Relaxed structures: P21/c La2SiO5(10-1) on P2/c MgWO4(110)

1 cell of La2SiO5(10-1) on 2 of MgWO4(110), with [010] along [1-10]; the film is strained by +1.4% and −2.4% in the plane and +0.5% along its normal. The learned potential PET-MAD placed the film on the substrate, for up to three pairs of terminations. DFT then relaxed up to 6 Å on each side of the interface, with the rest of the substrate held and the rest of the film rigid, and the same atoms of each slab alone.

The interface (24 La, 24 Mg, 156 O, 12 Si and 24 W atoms), relaxed in r2SCAN+rVV10:
240
Lattice="-0.0356 7.3233 0 -9.8153 0 0 0 0 56" pbc="T T F"
O -6.195 5.766 7.525
O -1.287 5.766 7.525
O -5.675 1.623 7.613
O -0.767 1.623 7.613
Mg -5.922 3.64 8.184
Mg -1.015 3.64 8.184
W -6.194 0.046 8.332
W -1.287 0.046 8.332
O -7.866 0.399 8.723
O -2.958 0.399 8.723
O -9.114 4.314 8.824
O -4.206 4.314 8.824
O -6.899 3.335 9.928
O -1.992 3.335 9.928
O -5.393 7.082 9.895
O -0.485 7.082 9.895
W -8.479 4.274 10.469
W -3.571 4.274 10.469
Mg -8.534 0.541 10.592
Mg -3.627 0.541 10.592
O -7.771 5.898 10.729
O -2.863 5.898 10.729
O -9.391 2.377 10.761
O -4.483 2.377 10.761
O -5.141 4.605 11.511
O -0.233 4.605 11.511
O -6.806 1.111 11.596
O -1.898 1.111 11.596
W -6.03 2.708 11.816
W -1.123 2.708 11.816
Mg -6.077 6.408 11.758
Mg -1.169 6.408 11.758
O -7.58 3.671 12.307
O -2.672 3.671 12.307
O -9.251 0.013 12.48
O -4.343 0.013 12.48
O -5.31 2.607 13.452
O -0.402 2.607 13.452
O -6.983 6.281 13.589
O -2.075 6.281 13.589
Mg -8.517 3.538 14.145
Mg -3.61 3.538 14.145
W -8.535 7.255 14.1
W -3.627 7.255 14.1
O -7.763 1.552 14.322
O -2.856 1.552 14.322
O -9.437 5.346 14.36
O -4.529 5.346 14.36
O -5.144 0.247 15.154
O -0.236 0.247 15.154
O -6.817 4.041 15.191
O -1.909 4.041 15.191
Mg -6.063 2.055 15.368
Mg -1.156 2.055 15.368
W -6.081 5.661 15.413
W -1.173 5.661 15.413
O -7.633 6.636 15.924
O -2.726 6.636 15.924
O -9.271 2.985 16.061
O -4.363 2.985 16.061
O -5.345 5.57 17.047
O -0.437 5.57 17.047
O -6.983 1.92 17.184
O -2.075 1.92 17.184
W -8.535 2.894 17.694
W -3.627 2.894 17.694
Mg -8.553 6.501 17.74
Mg -3.645 6.501 17.74
O -7.799 4.515 17.916
O -2.891 4.515 17.916
O -9.437 0.985 17.954
O -4.529 0.985 17.954
O -5.18 3.209 18.748
O -0.272 3.209 18.748
O -6.853 7.003 18.785
O -1.945 7.003 18.785
W -6.081 1.3 19.008
W -1.173 1.3 19.008
Mg -6.099 5.017 18.962
Mg -1.191 5.017 18.962
O -7.633 2.275 19.518
O -2.726 2.275 19.518
O -9.306 5.948 19.655
O -4.399 5.948 19.655
O -5.345 1.209 20.641
O -0.437 1.209 20.641
O -7.018 4.882 20.778
O -2.111 4.882 20.778
Mg -8.553 2.14 21.334
Mg -3.645 2.14 21.334
W -8.571 5.857 21.288
W -3.663 5.857 21.288
O -7.799 0.154 21.511
O -2.891 0.154 21.511
O -9.472 3.948 21.548
O -4.564 3.948 21.548
O -5.215 6.172 22.343
O -0.308 6.172 22.343
O -6.853 2.642 22.38
O -1.945 2.642 22.38
Mg -6.099 0.657 22.556
Mg -1.191 0.657 22.556
W -6.117 4.263 22.602
W -1.209 4.263 22.602
O -7.669 5.237 23.113
O -2.761 5.237 23.113
O -9.306 1.587 23.25
O -4.399 1.587 23.25
O -5.399 4.187 24.238
O -0.463 4.181 24.228
O -7.007 0.537 24.395
O -2.106 0.511 24.37
W -8.525 1.509 24.861
W -3.686 1.52 24.89
Mg -3.706 5.119 24.919
Mg -8.562 5.093 24.987
O -7.819 3.136 25.106
O -2.918 3.121 25.059
O -9.467 6.883 25.211
O -4.622 6.936 25.18
O -0.251 1.778 25.947
O -5.205 1.869 25.954
O -2.017 5.578 26.012
O -6.872 5.682 26.046
Mg -1.195 3.558 26.109
W -1.261 7.204 26.129
Mg -6.16 3.677 26.204
W -6.097 7.27 26.332
O -2.802 0.896 26.627
O -7.602 0.966 26.739
O -4.444 4.515 26.822
O -9.418 4.414 26.91
O -2.112 3.249 27.878
O -5.273 7.25 27.912
O -0.854 7.287 27.868
O -6.923 3.866 28.066
Mg -8.822 0.76 28.296
W -3.517 4.206 28.321
Mg -3.241 0.37 28.437
W -8.553 4.355 28.495
O -8.352 6.168 28.622
O -3.008 5.788 29.025
O -9.074 2.572 29.07
O -4.496 3.309 29.467
O -3.045 0.952 30.24
O -9.174 4.687 30.434
O -6.817 5.968 30.937
O -1.83 3.388 31.031
O -6.849 2.134 31.178
La -1.775 5.924 31.224
La -5.35 0.451 31.255
Si -2.529 1.989 31.432
Si -8.29 5.623 31.503
La -9.125 2.429 31.639
La -5.56 4.014 31.698
O -9.222 6.856 31.923
O -3.985 5.89 32.017
O -1.452 1.04 32.224
O -3.889 2.229 32.323
O -7.999 4.477 32.638
O -1.602 5.462 33.522
O -5.563 0.315 33.805
O -8.007 1.556 33.828
O -0.352 3.043 34.051
O -5.413 4.061 34.059
La -0.309 0.268 34.343
La -3.934 5.884 34.443
Si -1.093 4.344 34.631
Si -6.915 0.683 34.673
La -4.084 2.212 34.849
La -7.714 3.852 34.947
O -2.586 0.4 35.214
O -7.693 6.712 35.271
O -2.477 3.993 35.445
O -0.062 5.223 35.537
O -6.362 1.779 35.785
O -0.145 0.782 36.702
O -6.467 4.641 36.965
O -4.089 5.944 37.031
O -8.647 3.158 37.193
O -3.928 2.204 37.262
La -8.658 6.026 37.556
La -2.437 0.373 37.651
Si -9.413 1.881 37.8
Si -5.436 5.528 37.873
La -2.582 4.025 38.039
La -6.183 2.354 38.134
O -1.134 5.858 38.433
O -6.212 6.787 38.492
O -8.373 1.016 38.711
O -0.947 2.244 38.655
O -4.891 4.45 38.986
O -8.495 5.433 39.903
O -2.588 0.318 40.229
O -4.982 1.54 40.179
O -7.176 3.095 40.391
O -2.435 4.024 40.457
La -7.169 0.206 40.755
La -0.988 5.857 40.848
Si -7.948 4.353 41.014
Si -3.937 0.677 41.088
La -1.097 2.186 41.236
La -4.725 3.855 41.332
O -9.423 0.353 41.626
O -4.736 6.725 41.699
O -9.295 3.935 41.856
O -6.917 5.241 41.921
O -3.389 1.779 42.185
O -6.987 0.782 43.102
O -3.494 4.641 43.365
O -1.115 5.944 43.431
O -5.684 3.15 43.598
O -0.931 2.199 43.66
La -5.673 6.018 43.928
La -9.277 0.378 44.048
Si -6.428 1.866 44.21
Si -2.47 5.54 44.263
La -9.435 4.023 44.446
La -3.23 2.319 44.562
O -7.952 5.85 44.806
O -3.237 6.814 44.865
O -5.366 0.971 45.064
O -7.774 2.272 45.068
O -1.927 4.454 45.382
O -5.451 5.418 46.236
O -9.382 0.35 46.581
O -2.017 1.595 46.565
O -4.209 3.003 46.802
O -9.33 4.108 46.88
La -7.736 5.894 47.14
La -4.145 0.055 47.173
Si -0.931 0.73 47.448
Si -5.003 4.282 47.376
La -7.933 2.169 47.601
La -1.761 4.015 47.672
O -6.436 0.394 47.839
O -1.707 6.693 47.906
O -6.444 3.955 48.067
O -3.926 5.134 48.244
O -0.382 1.849 48.518

The strained slab of P21/c La2SiO5(10-1) alone (24 La, 60 O and 12 Si atoms), relaxed in r2SCAN+rVV10:
96
Lattice="-0.0356 7.3233 0 -9.8153 0 0 0 0 32" pbc="T T F"
O -3.144 0.717 6.918
O -9.444 4.751 7.185
O -6.921 5.924 7.358
O -1.845 3.19 7.523
O -6.885 2.164 7.608
La -5.399 0.388 7.846
La -1.777 5.883 7.769
Si -2.587 1.832 7.99
Si -8.367 5.607 8.054
La -9.193 2.51 8.264
La -5.641 3.994 8.312
O -4.035 5.768 8.555
O -9.159 6.901 8.604
O -1.497 0.96 8.865
O -3.949 2.211 8.867
O -7.926 4.48 9.206
O -1.609 5.436 10.054
O -5.563 0.281 10.374
O -7.973 1.588 10.384
O -0.326 3.051 10.568
O -5.418 4.042 10.638
La -0.284 0.232 10.886
La -3.924 5.856 10.999
Si -6.91 0.684 11.236
Si -1.085 4.334 11.171
La -4.065 2.181 11.399
La -7.7 3.849 11.52
O -2.589 0.369 11.783
O -7.702 6.723 11.838
O -2.458 3.964 11.99
O -0.06 5.21 12.083
O -6.346 1.772 12.346
O -0.129 0.774 13.263
O -6.451 4.633 13.526
O -4.072 5.937 13.592
O -3.912 2.197 13.822
O -8.631 3.151 13.754
La -8.642 6.018 14.117
La -2.421 0.365 14.212
Si -9.397 1.874 14.361
Si -5.42 5.521 14.434
La -2.566 4.018 14.6
La -6.167 2.346 14.695
O -1.118 5.85 14.994
O -6.195 6.779 15.053
O -0.931 2.237 15.216
O -8.356 1.009 15.272
O -4.875 4.443 15.547
O -8.478 5.425 16.463
O -4.966 1.533 16.74
O -2.572 0.311 16.79
O -7.16 3.088 16.952
O -2.418 4.016 17.018
La -7.152 0.199 17.316
La -0.971 5.85 17.409
Si -3.921 0.67 17.649
Si -7.932 4.346 17.575
La -1.08 2.179 17.796
La -4.708 3.848 17.893
O -9.407 0.346 18.187
O -4.72 6.718 18.26
O -9.279 3.928 18.417
O -6.9 5.234 18.482
O -3.372 1.772 18.745
O -6.971 0.774 19.663
O -3.477 4.633 19.926
O -1.099 5.937 19.992
O -0.914 2.192 20.221
O -5.668 3.143 20.159
La -5.656 6.011 20.489
La -9.261 0.371 20.609
Si -6.411 1.859 20.771
Si -2.453 5.532 20.823
La -9.418 4.015 21.006
La -3.214 2.311 21.123
O -7.935 5.843 21.367
O -3.221 6.806 21.426
O -5.349 0.963 21.625
O -7.757 2.265 21.629
O -1.911 4.446 21.943
O -5.435 5.411 22.797
O -9.365 0.343 23.142
O -2.001 1.588 23.126
O -4.192 2.995 23.363
O -9.314 4.1 23.441
La -4.128 0.048 23.733
La -7.719 5.887 23.701
Si -4.986 4.275 23.936
Si -0.914 0.723 24.009
La -7.917 2.161 24.162
La -1.744 4.007 24.232
O -6.42 0.386 24.4
O -1.69 6.686 24.467
O -6.427 3.947 24.628
O -3.91 5.127 24.805
O -0.365 1.841 25.079

The interface (24 La, 24 Mg, 156 O, 12 Si and 24 W atoms), relaxed in r2SCAN+rVV10:
240
Lattice="-0.0356 7.3233 0 -9.8153 0 0 0 0 56" pbc="T T F"
O -9.12 4.562 7.165
O -4.212 4.562 7.165
O -6.928 3.343 8.403
O -2.021 3.343 8.403
W -8.438 4.323 8.698
W -3.53 4.323 8.698
O -9.291 2.422 9.107
O -4.383 2.422 9.107
O -7.752 6.041 9.055
O -2.844 6.041 9.055
Mg -8.338 0.68 9.264
Mg -3.431 0.68 9.264
O -6.551 1.077 9.918
O -1.643 1.077 9.918
O -5.103 4.629 9.883
O -0.196 4.629 9.883
W -5.972 2.811 10.2
W -1.065 2.811 10.2
Mg -6.131 6.301 10.292
Mg -1.224 6.301 10.292
O -7.484 3.688 10.806
O -2.576 3.688 10.806
O -9.265 7.303 10.918
O -4.357 7.303 10.918
O -5.254 2.617 11.848
O -0.347 2.617 11.848
O -6.997 6.275 12.066
O -2.089 6.275 12.066
Mg -8.494 3.545 12.547
Mg -3.587 3.545 12.547
W -8.544 7.258 12.569
W -3.636 7.258 12.569
O -7.75 1.538 12.755
O -2.843 1.538 12.755
O -9.45 5.347 12.811
O -4.543 5.347 12.811
O -5.144 0.247 13.606
O -0.236 0.247 13.606
O -6.817 4.041 13.644
O -1.909 4.041 13.644
Mg -6.063 2.055 13.82
Mg -1.156 2.055 13.82
W -6.081 5.661 13.866
W -1.173 5.661 13.866
O -7.633 6.636 14.376
O -2.726 6.636 14.376
O -9.271 2.985 14.513
O -4.363 2.985 14.513
O -5.345 5.57 15.499
O -0.437 5.57 15.499
O -6.983 1.92 15.636
O -2.075 1.92 15.636
W -8.535 2.894 16.147
W -3.627 2.894 16.147
Mg -8.553 6.501 16.192
Mg -3.645 6.501 16.192
O -9.437 0.985 16.406
O -4.529 0.985 16.406
O -7.799 4.515 16.369
O -2.891 4.515 16.369
O -5.18 3.209 17.201
O -0.272 3.209 17.201
O -6.853 7.003 17.238
O -1.945 7.003 17.238
Mg -6.099 5.017 17.415
Mg -1.191 5.017 17.415
W -6.081 1.3 17.46
W -1.173 1.3 17.46
O -7.633 2.275 17.971
O -2.726 2.275 17.971
O -9.306 5.948 18.108
O -4.399 5.948 18.108
O -5.345 1.209 19.093
O -0.437 1.209 19.093
O -7.018 4.882 19.23
O -2.111 4.882 19.23
W -8.571 5.857 19.741
W -3.663 5.857 19.741
Mg -8.553 2.14 19.787
Mg -3.645 2.14 19.787
O -7.799 0.154 19.963
O -2.891 0.154 19.963
O -9.472 3.948 20.001
O -4.564 3.948 20.001
O -6.853 2.642 20.832
O -1.945 2.642 20.832
O -5.215 6.172 20.795
O -0.308 6.172 20.795
Mg -6.099 0.657 21.009
Mg -1.191 0.657 21.009
W -6.117 4.263 21.055
W -1.209 4.263 21.055
O -7.669 5.237 21.565
O -2.761 5.237 21.565
O -9.306 1.587 21.702
O -4.399 1.587 21.702
O -5.381 4.172 22.688
O -0.473 4.172 22.688
O -7.018 0.521 22.825
O -2.111 0.521 22.825
W -8.571 1.496 23.335
W -3.663 1.496 23.335
Mg -8.588 5.102 23.381
Mg -3.681 5.102 23.381
O -7.835 3.117 23.558
O -2.927 3.117 23.558
O -9.508 6.91 23.595
O -4.6 6.91 23.595
O -5.204 1.809 24.415
O -0.291 1.817 24.393
O -6.892 5.619 24.453
O -2 5.594 24.458
Mg -6.155 3.622 24.636
Mg -1.244 3.613 24.64
W -6.135 7.223 24.666
W -1.236 7.206 24.656
O -7.646 0.879 25.143
O -2.759 0.874 25.13
O -9.369 4.568 25.348
O -4.457 4.574 25.373
O -5.435 7.134 26.333
O -0.519 7.164 26.261
O -7.129 3.499 26.435
O -2.213 3.472 26.427
Mg -3.622 0.708 26.866
Mg -8.617 0.75 26.855
W -8.713 4.449 27.008
W -3.712 4.401 26.993
O -9.537 2.499 27.234
O -4.614 2.496 27.258
O -8.011 6.093 27.308
O -3.098 6.052 27.426
O -7.004 1.206 27.986
O -0.416 4.692 28.045
O -2.175 1.247 28.062
O -5.299 4.71 28.073
W -6.238 2.827 28.21
Mg -6.265 6.524 28.245
W -1.251 2.719 28.377
O -7.719 3.853 28.798
O -2.698 3.871 28.857
Mg -1.844 5.733 29.196
O -0.484 2.212 29.864
O -5.652 2.597 29.868
O -5.881 6.981 30.128
O -0.55 4.969 30.68
O -2.547 6.986 30.722
La -7.852 3.655 31.29
Si -6.895 7.243 31.401
O -7.821 1.234 31.531
La -4.154 1.77 31.514
O -7.949 6.022 31.494
O -2.671 3.468 31.575
La -0.34 7.202 31.844
Si -1.204 4.087 31.892
La -4.066 5.508 31.88
O -5.519 3.692 32.255
O -0.165 2.98 32.45
O -5.704 0.023 32.596
O -1.559 5.293 32.948
O -7.9 4.201 33.767
O -1.625 0.785 33.883
O -4.025 1.987 34.041
O -4.156 5.597 34.235
O -9.136 6.707 34.221
La -9.248 2.162 34.605
La -5.653 3.774 34.648
Si -8.453 5.356 34.807
Si -2.638 1.642 34.85
La -5.468 0.111 35.063
La -1.876 5.839 35.166
O -6.968 1.93 35.419
O -1.838 2.902 35.456
O -9.535 4.502 35.703
O -7.109 5.691 35.698
O -3.155 0.572 36.003
O -9.372 1.569 36.92
O -5.464 3.73 37.249
O -3.086 5.033 37.183
O -0.905 6.516 37.411
O -5.589 0.146 37.48
La -0.894 3.648 37.774
La -7.08 1.978 37.869
Si -0.104 0.469 38.018
Si -4.117 4.146 38.091
La -6.971 5.649 38.257
La -3.37 7.32 38.352
O -3.341 2.887 38.71
O -8.418 3.816 38.651
O -8.57 0.106 38.873
O -1.144 1.335 38.929
O -4.662 5.224 39.204
O -1.058 4.241 40.121
O -4.535 0.811 40.397
O -6.928 2.033 40.447
O -2.376 6.579 40.609
O -7.118 5.65 40.675
La -2.348 2.145 40.973
La -8.565 3.817 41.066
Si -1.604 5.321 41.232
Si -5.58 1.673 41.306
La -8.42 0.165 41.454
La -4.828 5.819 41.55
O -0.094 1.998 41.844
O -4.817 2.949 41.917
O -2.636 4.433 42.139
O -0.258 5.739 42.074
O -6.128 0.572 42.403
O -2.53 1.569 43.32
O -8.437 3.73 43.649
O -6.059 5.033 43.583
O -3.869 6.524 43.816
O -8.586 0.151 43.878
La -3.88 3.656 44.146
La -0.24 1.972 44.266
Si -3.089 0.484 44.428
Si -7.083 4.134 44.481
La -0.118 5.651 44.664
La -6.287 0.032 44.78
O -1.601 3.823 45.024
O -6.315 2.86 45.083
O -1.743 0.079 45.286
O -4.152 1.38 45.282
O -7.625 5.22 45.6
O -4.101 4.256 46.454
O -7.5 0.755 46.783
O -0.135 2.001 46.799
O -5.344 6.671 47.02
O -0.222 5.566 47.098
La -5.372 2.295 47.391
La -1.817 3.78 47.358
Si -4.55 5.392 47.594
Si -8.586 1.62 47.666
La -1.584 0.182 47.819
La -7.792 5.659 47.89
O -3.081 1.957 48.057
O -7.846 2.981 48.124
O -3.109 5.719 48.285
O -5.626 4.54 48.462
O -9.135 0.502 48.736
